Relaxed structures from a DFT study of an N vacancy near the interface of pseudomorphic Al0.25Ga0.75N on GaN(0001)

They can include metastable forms and reference structures, such as a clean host or a free molecule. Learned potentials proposed many of the starting structures, and made any amorphous part.

A periodic cell (Al20Ga140N159, charge +2, net moment 1 μB), relaxed in r2SCAN:
319
Lattice="12.7344 0 0 0 11.0283 0 0 0 25.7721" pbc="T T T"
N -0.001 1.84 0.722
N 3.184 1.838 0.668
N 6.366 1.841 0.712
N 9.548 1.838 0.668
N 1.589 4.595 0.722
N 4.777 4.596 0.713
N 7.955 4.595 0.713
N 11.143 4.595 0.722
N -0.001 7.354 0.669
N 3.184 7.355 0.713
N 6.366 7.353 0.668
N 9.548 7.355 0.713
N 1.593 10.107 0.713
N 4.773 10.109 0.712
N 7.959 10.109 0.712
N 11.139 10.107 0.713
Ga 1.601 0.919 1.319
Ga 4.772 0.921 1.325
Ga 7.96 0.92 1.325
Ga 11.131 0.919 1.319
Ga 3.189 3.669 1.32
Ga 6.366 3.676 1.337
Ga 9.543 3.669 1.32
Ga 12.733 3.677 1.335
Ga 1.588 6.443 1.32
Ga 4.781 6.437 1.326
Ga 7.951 6.437 1.326
Ga 11.144 6.443 1.32
Ga -0.001 9.187 1.325
Ga 3.185 9.191 1.337
Ga 6.366 9.184 1.326
Ga 9.547 9.191 1.337
N 1.598 0.916 3.29
N 4.773 0.92 3.29
N 7.958 0.92 3.29
N 11.133 0.916 3.29
N 3.189 3.672 3.29
N 6.366 3.675 3.299
N 9.542 3.672 3.29
N 12.733 3.677 3.323
N 1.59 6.442 3.291
N 4.777 6.435 3.292
N 7.955 6.434 3.292
N 11.141 6.442 3.291
N 3.184 9.191 3.299
N 6.366 9.188 3.29
N 9.547 9.191 3.299
N 12.733 9.19 3.292
Ga -0.001 1.812 3.875
Ga 3.189 1.835 3.917
Ga 6.366 1.836 3.917
Ga 9.543 1.835 3.917
Ga 1.614 4.609 3.875
Ga 4.78 4.599 3.916
Ga 7.952 4.599 3.916
Ga 11.118 4.609 3.875
Ga -0.001 7.357 3.917
Ga 3.19 7.356 3.916
Ga 6.366 7.355 3.921
Ga 9.542 7.356 3.916
Ga 1.593 10.104 3.916
Ga 4.778 10.11 3.917
Ga 7.954 10.11 3.917
Ga 11.139 10.104 3.916
N -0.001 1.823 5.884
N 3.183 1.838 5.884
N 6.366 1.838 5.881
N 9.549 1.838 5.884
N 1.604 4.604 5.885
N 4.773 4.596 5.883
N 7.959 4.596 5.883
N 11.128 4.604 5.885
N -0.001 7.354 5.885
N 3.183 7.351 5.883
N 6.366 7.352 5.884
N 9.55 7.351 5.883
N 1.59 10.11 5.883
N 4.775 10.11 5.881
N 7.957 10.11 5.881
N 11.142 10.11 5.883
Ga 12.733 3.677 6.22
Ga 1.606 0.912 6.503
Ga 4.78 0.915 6.512
Ga 7.951 0.915 6.512
Ga 11.126 0.911 6.503
Ga 3.198 3.668 6.503
Ga 6.366 3.673 6.506
Ga 9.534 3.668 6.503
Ga 4.777 6.435 6.511
Ga 7.954 6.435 6.511
Ga 1.592 6.451 6.503
Ga 11.14 6.451 6.503
Ga -0.001 9.195 6.511
Ga 3.188 9.192 6.506
Ga 6.366 9.19 6.513
Ga 9.544 9.192 6.506
N 1.595 0.928 8.466
N 4.772 0.92 8.471
N 7.96 0.92 8.471
N 11.138 0.927 8.466
N 3.178 3.668 8.466
N 6.366 3.67 8.469
N 9.554 3.668 8.466
N 1.582 6.435 8.467
N 4.773 6.432 8.472
N 7.959 6.431 8.472
N 11.15 6.434 8.467
N -0.001 9.191 8.473
N 3.183 9.194 8.469
N 6.366 9.191 8.471
N 9.549 9.194 8.469
Ga 3.196 1.831 9.126
Ga 6.366 1.831 9.117
Ga 9.536 1.831 9.126
Ga 4.799 4.603 9.12
Ga 7.934 4.603 9.12
Ga -0.001 7.363 9.127
Ga 3.206 7.37 9.12
Ga 6.366 7.358 9.114
Ga 9.527 7.37 9.12
Ga 1.598 10.087 9.121
Ga 4.782 10.112 9.117
Ga 7.95 10.112 9.117
Ga 11.134 10.086 9.121
Ga -0.001 1.664 9.18
Ga 1.744 4.684 9.18
Ga 10.988 4.683 9.179
N -0.001 1.837 11.072
N 3.184 1.838 11.065
N 6.366 1.836 11.067
N 9.548 1.838 11.065
N 1.592 4.597 11.072
N 4.77 4.596 11.065
N 7.962 4.596 11.065
N 11.14 4.597 11.072
N 3.18 7.349 11.065
N 9.552 7.349 11.065
N -0.001 7.356 11.065
N 6.366 7.35 11.061
N 1.588 10.114 11.066
N 4.777 10.11 11.066
N 7.956 10.11 11.066
N 11.144 10.114 11.066
Ga 1.613 0.913 11.735
Ga 4.78 0.915 11.722
Ga 7.952 0.915 11.722
Ga 11.119 0.913 11.735
Ga 3.201 3.662 11.734
Ga 6.366 3.672 11.71
Ga 9.531 3.662 11.734
Ga 12.733 3.677 11.713
Ga 4.779 6.436 11.721
Ga 7.953 6.436 11.721
Ga 1.588 6.457 11.735
Ga 11.144 6.457 11.735
Ga -0.001 9.197 11.725
Ga 3.188 9.193 11.71
Ga 6.366 9.187 11.718
Ga 9.544 9.193 11.71
N 6.366 3.677 13.645
N 12.733 3.677 13.638
N 3.181 9.191 13.646
N 9.55 9.191 13.646
N 1.621 0.938 13.673
N 4.743 0.937 13.669
N 7.989 0.938 13.669
N 11.111 0.938 13.673
N 3.181 3.641 13.672
N 9.55 3.641 13.672
N 1.559 6.451 13.672
N 4.804 6.451 13.668
N 7.927 6.451 13.668
N 11.173 6.451 13.672
N 6.366 9.155 13.668
N 12.733 9.155 13.67
Ga -0.001 1.839 14.304
Al 3.185 1.837 14.29
Ga 6.366 1.839 14.3
Al 9.547 1.837 14.29
Ga 1.591 4.595 14.303
Ga 4.778 4.598 14.302
Ga 7.954 4.598 14.302
Ga 11.141 4.596 14.303
Al -0.001 7.355 14.29
Ga 3.186 7.355 14.302
Al 6.366 7.354 14.284
Ga 9.546 7.355 14.302
Ga 1.592 10.107 14.303
Ga 4.775 10.109 14.299
Ga 7.957 10.109 14.299
Ga 11.14 10.107 14.303
N 3.182 1.839 16.172
N 9.55 1.839 16.172
N -0.001 1.876 16.246
N 6.366 1.874 16.246
N 1.559 4.577 16.245
N 4.805 4.578 16.246
N 7.927 4.577 16.246
N 11.173 4.577 16.245
N -0.001 7.353 16.173
N 3.182 7.388 16.246
N 6.366 7.352 16.17
N 9.55 7.388 16.246
N 1.621 10.092 16.247
N 4.743 10.092 16.245
N 7.989 10.092 16.245
N 11.111 10.092 16.247
Ga 1.597 0.924 16.861
Ga 4.768 0.922 16.859
Ga 7.963 0.923 16.859
Ga 11.134 0.923 16.861
Ga 3.183 3.669 16.861
Al 6.366 3.676 16.854
Ga 9.549 3.669 16.861
Al 12.733 3.677 16.857
Ga 1.584 6.438 16.861
Ga 4.781 6.438 16.859
Ga 7.95 6.438 16.859
Ga 11.148 6.438 16.861
Ga -0.001 9.184 16.862
Al 3.183 9.191 16.855
Ga 6.366 9.183 16.858
Al 9.549 9.191 16.855
N 6.366 3.677 18.74
N 12.733 3.677 18.742
N 3.182 9.191 18.74
N 9.55 9.191 18.74
N 1.623 0.939 18.81
N 4.741 0.939 18.809
N 7.991 0.939 18.809
N 11.109 0.939 18.81
N 3.182 3.639 18.81
N 9.55 3.639 18.81
N 1.557 6.452 18.81
N 4.807 6.453 18.809
N 7.925 6.453 18.809
N 11.174 6.452 18.81
N 6.366 9.153 18.808
N 12.733 9.152 18.811
Ga -0.001 1.845 19.419
Al 3.183 1.839 19.416
Ga 6.366 1.845 19.417
Al 9.55 1.839 19.416
Ga 1.585 4.592 19.419
Ga 4.78 4.592 19.417
Ga 7.952 4.592 19.417
Ga 11.147 4.592 19.419
Al -0.001 7.352 19.417
Ga 3.183 7.36 19.418
Al 6.366 7.353 19.415
Ga 9.55 7.36 19.418
Ga 1.597 10.107 19.418
Ga 4.769 10.106 19.417
Ga 7.963 10.106 19.417
Ga 11.135 10.106 19.418
N 3.182 1.839 21.304
N 9.55 1.839 21.304
N -0.001 7.352 21.304
N 6.366 7.353 21.302
N -0.001 1.877 21.375
N 6.366 1.876 21.372
N 1.558 4.576 21.375
N 4.807 4.577 21.373
N 7.925 4.576 21.373
N 11.174 4.577 21.375
N 3.182 7.39 21.373
N 9.55 7.39 21.373
N 1.623 10.091 21.373
N 4.741 10.091 21.372
N 7.99 10.091 21.372
N 11.108 10.091 21.373
Ga 1.597 0.923 21.975
Ga 4.768 0.923 21.973
Ga 7.964 0.923 21.973
Ga 11.135 0.923 21.975
Ga 3.183 3.669 21.975
Al 6.366 3.676 21.974
Ga 9.549 3.669 21.975
Al 12.733 3.677 21.977
Ga 1.584 6.437 21.975
Ga 4.781 6.438 21.973
Ga 7.951 6.438 21.973
Ga 11.148 6.437 21.975
Al 3.183 9.191 21.974
Ga 6.366 9.183 21.973
Al 9.549 9.191 21.974
Ga 12.733 9.183 21.973
N 1.625 0.94 23.935
N 4.74 0.939 23.931
N 7.992 0.94 23.931
N 11.107 0.94 23.935
N 3.182 3.637 23.935
N 9.55 3.637 23.935
N 6.366 3.676 23.868
N 12.733 3.677 23.874
N 1.556 6.453 23.935
N 4.809 6.454 23.931
N 7.923 6.454 23.931
N 11.176 6.453 23.935
N 3.183 9.191 23.869
N 6.366 9.151 23.931
N 9.549 9.191 23.869
N 12.733 9.15 23.932
Ga -0.001 1.842 24.528
Al 3.184 1.838 24.535
Ga 6.366 1.843 24.526
Al 9.548 1.838 24.535
Ga 1.588 4.594 24.528
Ga 4.779 4.594 24.525
Ga 7.953 4.594 24.525
Ga 11.144 4.594 24.528
Al -0.001 7.353 24.535
Ga 3.184 7.357 24.525
Al 6.366 7.353 24.536
Ga 9.548 7.357 24.525
Ga 1.595 10.106 24.525
Ga 4.771 10.108 24.526
Ga 7.96 10.108 24.526
Ga 11.137 10.106 24.525

A periodic cell (Al20Ga140N159, charge +3), relaxed in r2SCAN:
319
Lattice="12.7344 0 0 0 11.0283 0 0 0 25.7721" pbc="T T T"
N -0.001 1.841 0.731
N 3.186 1.837 0.666
N 6.366 1.841 0.711
N 9.546 1.837 0.666
N 1.588 4.594 0.73
N 4.779 4.596 0.711
N 7.954 4.596 0.711
N 11.144 4.594 0.73
N -0.001 7.356 0.667
N 3.186 7.356 0.711
N 6.366 7.353 0.667
N 9.546 7.356 0.711
N 1.593 10.105 0.712
N 4.774 10.109 0.712
N 7.958 10.109 0.712
N 11.139 10.105 0.712
Ga 1.605 0.915 1.309
Ga 4.774 0.92 1.319
Ga 7.958 0.92 1.319
Ga 11.127 0.915 1.309
Ga 3.193 3.667 1.309
Ga 6.366 3.675 1.33
Ga 9.538 3.667 1.309
Ga 12.733 3.677 1.335
Ga 1.589 6.448 1.309
Ga 4.782 6.437 1.319
Ga 7.95 6.437 1.319
Ga 11.143 6.448 1.309
Ga -0.001 9.188 1.319
Ga 3.187 9.191 1.331
Ga 6.366 9.184 1.32
Ga 9.545 9.191 1.331
N 1.605 0.91 3.284
N 4.774 0.92 3.288
N 7.957 0.92 3.288
N 11.126 0.91 3.285
N 3.197 3.668 3.284
N 6.366 3.674 3.296
N 9.534 3.668 3.284
N 4.778 6.434 3.289
N 7.954 6.434 3.289
N 1.592 6.452 3.285
N 11.139 6.452 3.285
N 3.187 9.192 3.297
N 6.366 9.188 3.288
N 9.545 9.192 3.297
N 12.733 9.191 3.291
N 12.733 3.677 3.36
Ga -0.001 1.783 3.845
Ga 1.639 4.623 3.845
Ga 11.093 4.623 3.845
Ga 3.193 1.833 3.909
Ga 6.366 1.836 3.909
Ga 9.539 1.833 3.909
Ga 4.785 4.6 3.907
Ga 7.947 4.6 3.906
Ga -0.001 7.36 3.908
Ga 3.195 7.36 3.907
Ga 6.366 7.356 3.913
Ga 9.537 7.36 3.907
Ga 1.596 10.098 3.907
Ga 4.781 10.111 3.909
Ga 7.951 10.111 3.909
Ga 11.136 10.098 3.907
N -0.001 1.811 5.875
N 3.182 1.839 5.882
N 6.366 1.837 5.877
N 9.55 1.838 5.882
N 1.614 4.61 5.874
N 4.774 4.597 5.879
N 7.958 4.597 5.879
N 11.118 4.61 5.875
N -0.001 7.352 5.884
N 3.185 7.352 5.879
N 6.366 7.353 5.881
N 9.547 7.352 5.879
N 1.59 10.108 5.88
N 4.777 10.112 5.876
N 7.955 10.112 5.876
N 11.142 10.108 5.88
Ga -0.001 3.677 6
Ga 1.608 0.909 6.488
Ga 4.782 0.915 6.506
Ga 7.95 0.915 6.506
Ga 11.124 0.909 6.488
Ga 3.2 3.668 6.488
Ga 6.366 3.671 6.491
Ga 9.531 3.667 6.488
Ga 4.78 6.435 6.502
Ga 7.952 6.435 6.501
Ga 1.594 6.454 6.488
Ga 11.137 6.454 6.488
Ga -0.001 9.195 6.503
Ga 3.192 9.194 6.491
Ga 6.366 9.192 6.505
Ga 9.539 9.194 6.491
N 1.605 0.918 8.46
N 4.771 0.923 8.468
N 7.961 0.923 8.468
N 11.127 0.918 8.46
N 3.187 3.663 8.459
N 6.366 3.661 8.459
N 9.544 3.663 8.459
N 1.586 6.449 8.46
N 4.775 6.429 8.468
N 7.957 6.429 8.468
N 11.146 6.449 8.46
N 3.196 9.198 8.459
N 6.366 9.192 8.466
N 9.536 9.199 8.459
N 12.733 9.189 8.472
Ga 3.202 1.827 9.135
Ga 6.366 1.826 9.118
Ga 9.53 1.827 9.134
Ga 4.827 4.602 9.118
Ga 7.906 4.602 9.118
Ga -0.001 7.365 9.135
Ga 3.228 7.394 9.118
Ga 6.366 7.363 9.113
Ga 9.504 7.394 9.118
Ga 1.614 10.06 9.12
Ga 4.79 10.119 9.116
Ga 7.942 10.119 9.116
Ga 11.118 10.06 9.12
Ga -0.001 1.456 9.242
Ga 1.923 4.788 9.241
Ga 10.808 4.788 9.241
N -0.001 1.83 11.075
N 3.185 1.838 11.068
N 6.366 1.836 11.065
N 9.547 1.838 11.068
N 1.598 4.602 11.075
N 4.769 4.595 11.061
N 7.963 4.595 11.061
N 11.134 4.602 11.074
N 3.18 7.349 11.062
N 9.552 7.349 11.062
N -0.001 7.358 11.068
N 6.366 7.35 11.058
N 1.589 10.115 11.063
N 4.777 10.11 11.064
N 7.955 10.11 11.064
N 11.143 10.115 11.063
Ga 4.785 0.912 11.729
Ga 7.947 0.912 11.729
Ga -0.001 3.678 11.705
Ga 6.366 3.67 11.718
Ga 4.781 6.436 11.726
Ga 7.951 6.436 11.726
Ga -0.001 9.2 11.733
Ga 3.192 9.194 11.718
Ga 6.366 9.186 11.723
Ga 9.54 9.194 11.718
Ga 1.627 0.907 11.754
Ga 11.105 0.907 11.754
Ga 3.213 3.654 11.754
Ga 9.519 3.654 11.754
Ga 1.588 6.472 11.755
Ga 11.144 6.472 11.754
N 6.366 3.677 13.647
N 12.733 3.677 13.624
N 3.181 9.191 13.647
N 9.55 9.191 13.647
N 1.622 0.938 13.679
N 4.743 0.937 13.671
N 7.989 0.938 13.671
N 11.11 0.938 13.679
N 3.182 3.641 13.679
N 9.55 3.641 13.679
N 1.559 6.452 13.679
N 4.804 6.451 13.668
N 7.928 6.451 13.668
N 11.173 6.452 13.679
N 6.366 9.155 13.668
N 12.733 9.156 13.672
Ga -0.001 1.84 14.311
Al 3.188 1.836 14.301
Ga 6.366 1.839 14.308
Al 9.544 1.836 14.301
Ga 1.589 4.595 14.31
Ga 4.78 4.6 14.312
Ga 7.952 4.599 14.312
Ga 11.142 4.595 14.31
Al -0.001 7.357 14.302
Ga 3.189 7.356 14.312
Al 6.366 7.354 14.289
Ga 9.543 7.356 14.312
Ga 1.593 10.104 14.314
Ga 4.776 10.109 14.306
Ga 7.956 10.109 14.306
Ga 11.139 10.104 14.314
N 3.183 1.839 16.178
N 9.55 1.839 16.178
N -0.001 1.877 16.247
N 6.366 1.874 16.248
N 1.558 4.577 16.246
N 4.805 4.578 16.25
N 7.927 4.578 16.25
N 11.174 4.577 16.246
N -0.001 7.354 16.178
N 3.182 7.388 16.25
N 6.366 7.352 16.171
N 9.55 7.388 16.25
N 4.743 10.091 16.247
N 7.989 10.092 16.247
N 1.621 10.092 16.251
N 11.111 10.092 16.251
Ga 1.597 0.924 16.869
Ga 4.769 0.922 16.867
Ga 7.963 0.922 16.867
Ga 11.134 0.924 16.869
Ga 3.183 3.669 16.868
Al 6.366 3.676 16.862
Ga 9.549 3.669 16.868
Al 12.733 3.677 16.865
Ga 1.585 6.438 16.868
Ga 4.782 6.438 16.867
Ga 7.95 6.438 16.867
Ga 11.148 6.438 16.868
Ga -0.001 9.184 16.871
Al 3.183 9.191 16.862
Ga 6.366 9.182 16.864
Al 9.548 9.191 16.862
N 6.366 3.677 18.744
N 12.733 3.677 18.746
N 3.182 9.191 18.744
N 9.55 9.191 18.744
N 1.623 0.939 18.814
N 4.741 0.938 18.813
N 7.991 0.939 18.813
N 11.11 0.939 18.814
N 3.181 3.639 18.813
N 9.55 3.639 18.813
N 1.558 6.451 18.813
N 4.807 6.453 18.812
N 7.925 6.452 18.812
N 11.174 6.452 18.813
N 6.366 9.152 18.81
N 12.733 9.152 18.816
Ga -0.001 1.846 19.425
Al 3.182 1.839 19.421
Ga 6.366 1.845 19.421
Al 9.55 1.839 19.421
Ga 1.585 4.592 19.425
Ga 4.78 4.592 19.422
Ga 7.952 4.592 19.422
Ga 11.147 4.592 19.425
Al -0.001 7.352 19.422
Ga 3.183 7.359 19.422
Al 6.366 7.353 19.419
Ga 9.55 7.359 19.422
Ga 1.597 10.107 19.423
Ga 4.769 10.106 19.421
Ga 7.963 10.106 19.421
Ga 11.135 10.107 19.423
N 3.182 1.839 21.307
N 9.55 1.839 21.307
N -0.001 7.352 21.308
N 6.366 7.353 21.304
N -0.001 1.877 21.379
N 6.366 1.876 21.374
N 1.557 4.576 21.379
N 4.806 4.576 21.375
N 7.926 4.576 21.375
N 11.175 4.576 21.379
N 3.182 7.39 21.376
N 9.55 7.39 21.376
N 1.623 10.092 21.377
N 4.742 10.09 21.374
N 7.99 10.091 21.374
N 11.109 10.091 21.377
Ga 1.597 0.923 21.977
Ga 4.768 0.923 21.973
Ga 7.964 0.923 21.974
Ga 11.135 0.923 21.977
Ga 3.182 3.669 21.977
Al 6.366 3.676 21.975
Ga 9.55 3.669 21.977
Al 12.733 3.677 21.981
Ga 1.585 6.437 21.977
Ga 4.781 6.438 21.974
Ga 7.951 6.438 21.974
Ga 11.147 6.437 21.977
Ga -0.001 9.183 21.974
Al 3.183 9.191 21.975
Ga 6.366 9.183 21.974
Al 9.549 9.191 21.975
N 1.624 0.94 23.939
N 4.74 0.939 23.932
N 7.992 0.939 23.932
N 11.108 0.94 23.939
N 3.181 3.638 23.938
N 9.55 3.638 23.938
N 6.366 3.676 23.869
N 12.733 3.676 23.88
N 1.557 6.452 23.939
N 4.81 6.454 23.932
N 7.922 6.454 23.932
N 11.175 6.452 23.939
N 3.183 9.191 23.87
N 6.366 9.151 23.932
N 9.549 9.191 23.87
N 12.733 9.15 23.933
Ga -0.001 1.842 24.529
Al 3.185 1.837 24.532
Ga 6.366 1.842 24.522
Al 9.547 1.837 24.532
Ga 1.587 4.593 24.528
Ga 4.78 4.595 24.521
Ga 7.952 4.595 24.521
Ga 11.144 4.593 24.528
Al -0.001 7.354 24.532
Ga 3.186 7.358 24.521
Al 6.366 7.354 24.533
Ga 9.546 7.358 24.521
Ga 1.595 10.105 24.521
Ga 4.772 10.108 24.523
Ga 7.96 10.108 24.523
Ga 11.137 10.105 24.521

A periodic cell (Al20Ga140N159, charge +3), relaxed in HSE06:
319
Lattice="12.7344 0 0 0 11.0283 0 0 0 25.7721" pbc="T T T"
N -0.001 1.841 0.731
N 3.186 1.836 0.665
N 6.366 1.841 0.709
N 9.546 1.836 0.665
N 1.587 4.593 0.731
N 4.779 4.596 0.708
N 7.953 4.596 0.708
N 11.145 4.593 0.731
N -0.001 7.356 0.666
N 3.186 7.356 0.709
N 6.366 7.352 0.666
N 9.546 7.356 0.709
N 1.594 10.104 0.71
N 4.774 10.108 0.71
N 7.959 10.108 0.71
N 11.138 10.104 0.71
Ga 1.606 0.914 1.304
Ga 4.774 0.919 1.315
Ga 7.958 0.919 1.315
Ga 11.126 0.914 1.304
Ga -0.001 3.676 1.335
Ga 3.195 3.666 1.304
Ga 6.366 3.675 1.328
Ga 9.537 3.666 1.304
Ga 1.589 6.448 1.304
Ga 4.782 6.437 1.315
Ga 7.95 6.437 1.315
Ga 11.143 6.448 1.304
Ga -0.001 9.188 1.315
Ga 3.187 9.191 1.328
Ga 6.366 9.184 1.316
Ga 9.545 9.191 1.328
N 1.607 0.908 3.281
N 4.774 0.919 3.286
N 7.957 0.919 3.286
N 11.125 0.908 3.281
N 3.199 3.667 3.28
N 6.366 3.673 3.294
N 9.533 3.667 3.28
N 4.778 6.433 3.287
N 7.954 6.433 3.287
N 1.593 6.453 3.281
N 11.139 6.453 3.281
N -0.001 9.19 3.289
N 3.188 9.191 3.295
N 6.366 9.187 3.286
N 9.544 9.191 3.295
N 12.733 3.676 3.37
Ga -0.001 1.776 3.84
Ga 1.645 4.626 3.839
Ga 11.087 4.626 3.839
Ga 3.193 1.832 3.906
Ga 6.366 1.835 3.906
Ga 9.539 1.832 3.906
Ga 4.786 4.599 3.904
Ga 7.946 4.599 3.904
Ga -0.001 7.359 3.905
Ga 3.196 7.36 3.904
Ga 6.366 7.356 3.91
Ga 9.536 7.36 3.904
Ga 1.596 10.097 3.904
Ga 4.781 10.111 3.906
Ga 7.951 10.111 3.906
Ga 11.136 10.097 3.904
N -0.001 1.81 5.87
N 3.182 1.838 5.881
N 6.366 1.836 5.876
N 9.551 1.838 5.881
N 1.615 4.609 5.869
N 4.774 4.596 5.878
N 7.958 4.596 5.877
N 11.118 4.609 5.869
N -0.001 7.351 5.883
N 3.185 7.351 5.878
N 6.366 7.353 5.88
N 9.548 7.351 5.878
N 1.59 10.107 5.88
N 4.777 10.112 5.875
N 7.955 10.112 5.875
N 11.142 10.107 5.88
Ga -0.001 3.676 5.96
Ga 1.607 0.909 6.486
Ga 4.782 0.915 6.504
Ga 7.95 0.915 6.504
Ga 11.125 0.909 6.486
Ga 3.199 3.668 6.485
Ga 6.366 3.67 6.488
Ga 9.533 3.668 6.485
Ga 4.78 6.434 6.499
Ga 7.952 6.434 6.499
Ga 1.595 6.451 6.486
Ga 11.137 6.451 6.486
Ga -0.001 9.194 6.501
Ga 3.193 9.193 6.489
Ga 6.366 9.191 6.503
Ga 9.539 9.193 6.489
N 1.603 0.917 8.461
N 4.77 0.923 8.468
N 7.961 0.923 8.468
N 11.129 0.917 8.461
N 3.186 3.664 8.46
N 6.366 3.659 8.457
N 9.545 3.664 8.46
N 1.587 6.448 8.461
N 4.774 6.427 8.468
N 7.957 6.427 8.468
N 11.145 6.448 8.461
N -0.001 9.188 8.472
N 3.198 9.198 8.458
N 6.366 9.192 8.466
N 9.534 9.198 8.458
Ga 3.201 1.827 9.134
Ga 6.366 1.825 9.116
Ga 9.531 1.827 9.134
Ga 4.829 4.6 9.115
Ga 7.904 4.599 9.115
Ga -0.001 7.363 9.135
Ga 3.229 7.396 9.116
Ga 6.366 7.362 9.111
Ga 9.503 7.396 9.116
Ga 1.617 10.057 9.117
Ga 4.791 10.119 9.115
Ga 7.941 10.119 9.115
Ga 11.115 10.057 9.117
Ga -0.001 1.437 9.249
Ga 1.938 4.797 9.249
Ga 10.793 4.797 9.249
N -0.001 1.829 11.076
N 3.184 1.837 11.069
N 6.366 1.836 11.065
N 9.548 1.837 11.068
N 1.599 4.601 11.075
N 4.769 4.594 11.061
N 7.964 4.594 11.061
N 11.134 4.601 11.075
N 3.18 7.348 11.061
N 6.366 7.349 11.057
N 9.553 7.348 11.061
N -0.001 7.356 11.069
N 1.589 10.114 11.062
N 4.777 10.109 11.064
N 7.955 10.109 11.064
N 11.143 10.114 11.062
Ga 4.784 0.912 11.728
Ga 7.948 0.912 11.728
Ga -0.001 3.677 11.706
Ga 6.366 3.67 11.716
Ga 4.782 6.436 11.725
Ga 7.95 6.436 11.725
Ga -0.001 9.199 11.732
Ga 3.192 9.193 11.717
Ga 6.366 9.185 11.722
Ga 9.54 9.193 11.717
Ga 1.627 0.906 11.756
Ga 11.105 0.906 11.756
Ga 3.213 3.652 11.756
Ga 9.519 3.652 11.756
Ga 1.588 6.472 11.756
Ga 11.145 6.472 11.756
N 6.366 3.677 13.647
N 12.733 3.676 13.625
N 3.181 9.19 13.647
N 9.551 9.19 13.647
N 1.621 0.937 13.681
N 4.744 0.936 13.671
N 7.988 0.937 13.671
N 11.111 0.936 13.681
N 3.182 3.641 13.681
N 9.55 3.641 13.681
N 4.803 6.45 13.668
N 7.929 6.449 13.668
N 1.56 6.451 13.681
N 11.172 6.451 13.681
N 6.366 9.155 13.668
N 12.733 9.157 13.672
Ga -0.001 1.841 14.313
Al 3.189 1.835 14.302
Ga 6.366 1.84 14.309
Al 9.544 1.835 14.302
Ga 1.589 4.594 14.312
Ga 4.781 4.598 14.313
Ga 7.951 4.598 14.313
Ga 11.143 4.594 14.312
Al -0.001 7.357 14.303
Ga 3.19 7.357 14.313
Al 6.366 7.354 14.288
Ga 9.543 7.357 14.313
Ga 1.594 10.103 14.316
Ga 4.775 10.107 14.307
Ga 7.957 10.107 14.307
Ga 11.138 10.102 14.316
N 3.183 1.838 16.179
N 9.55 1.838 16.179
N -0.001 1.875 16.248
N 6.366 1.873 16.249
N 1.558 4.576 16.248
N 11.174 4.577 16.248
N -0.001 7.353 16.18
N 6.366 7.351 16.172
N 4.744 10.091 16.248
N 7.989 10.091 16.248
N 4.804 4.578 16.251
N 7.928 4.578 16.251
N 3.183 7.387 16.251
N 9.55 7.387 16.251
N 1.62 10.092 16.253
N 11.112 10.092 16.253
Ga 1.599 0.924 16.869
Ga 4.768 0.922 16.867
Ga 7.964 0.922 16.867
Ga 11.133 0.924 16.869
Ga 3.183 3.667 16.868
Al 6.366 3.675 16.862
Ga 9.549 3.667 16.868
Al 12.733 3.676 16.866
Ga 1.584 6.438 16.869
Ga 4.784 6.438 16.867
Ga 7.949 6.438 16.867
Ga 11.149 6.438 16.869
Ga -0.001 9.182 16.872
Al 3.184 9.191 16.862
Ga 6.366 9.181 16.864
Al 9.548 9.19 16.862
N 6.366 3.676 18.745
N 12.733 3.676 18.747
N 3.182 9.19 18.745
N 9.55 9.19 18.745
N 1.622 0.938 18.814
N 4.742 0.937 18.813
N 7.99 0.938 18.813
N 11.11 0.938 18.814
N 3.181 3.639 18.814
N 9.55 3.639 18.814
N 1.558 6.45 18.814
N 4.806 6.452 18.813
N 7.926 6.452 18.813
N 11.174 6.451 18.814
N 6.366 9.153 18.811
N 12.733 9.153 18.816
Ga -0.001 1.846 19.425
Al 3.183 1.838 19.421
Ga 6.366 1.846 19.421
Al 9.55 1.838 19.421
Ga 1.584 4.591 19.425
Ga 4.781 4.591 19.421
Ga 7.951 4.591 19.421
Ga 11.148 4.591 19.425
Al -0.001 7.351 19.422
Ga 3.183 7.36 19.422
Al 6.366 7.353 19.418
Ga 9.55 7.36 19.422
Ga 1.598 10.106 19.423
Ga 4.768 10.105 19.42
Ga 7.964 10.105 19.42
Ga 11.134 10.105 19.423
N 3.182 1.838 21.308
N 9.551 1.838 21.308
N -0.001 7.351 21.309
N 6.366 7.352 21.304
N -0.001 1.876 21.379
N 6.366 1.875 21.374
N 1.558 4.576 21.379
N 4.806 4.576 21.375
N 7.926 4.576 21.375
N 11.174 4.576 21.379
N 3.182 7.389 21.376
N 9.551 7.389 21.376
N 1.623 10.092 21.376
N 4.742 10.09 21.374
N 7.99 10.09 21.374
N 11.109 10.091 21.376
Ga 1.598 0.923 21.976
Ga 4.767 0.922 21.972
Ga 7.965 0.923 21.972
Ga 11.134 0.923 21.976
Ga 3.182 3.668 21.975
Al 6.366 3.675 21.973
Ga 9.55 3.668 21.975
Al 12.733 3.676 21.98
Ga 1.584 6.437 21.976
Ga 4.782 6.438 21.972
Ga 7.95 6.438 21.972
Ga 11.148 6.437 21.976
Ga -0.001 9.182 21.972
Al 3.183 9.19 21.974
Ga 6.366 9.181 21.972
Al 9.549 9.19 21.974
N 1.623 0.939 23.938
N 4.741 0.938 23.931
N 7.991 0.938 23.931
N 11.109 0.939 23.938
N 3.181 3.638 23.938
N 9.551 3.638 23.938
N 6.366 3.675 23.868
N 12.733 3.676 23.88
N 1.557 6.451 23.938
N 4.809 6.453 23.931
N 7.923 6.453 23.931
N 11.175 6.451 23.938
N -0.001 9.15 23.931
N 3.183 9.19 23.869
N 6.366 9.151 23.931
N 9.549 9.19 23.869
Ga -0.001 1.842 24.527
Al 3.185 1.837 24.529
Ga 6.366 1.842 24.519
Al 9.547 1.837 24.529
Ga 1.587 4.592 24.527
Ga 4.781 4.594 24.518
Ga 7.951 4.594 24.518
Ga 11.145 4.592 24.527
Al -0.001 7.353 24.53
Ga 3.186 7.358 24.519
Al 6.366 7.353 24.531
Ga 9.546 7.358 24.519
Ga 1.596 10.104 24.518
Ga 4.771 10.107 24.52
Ga 7.961 10.107 24.52
Ga 11.136 10.104 24.519
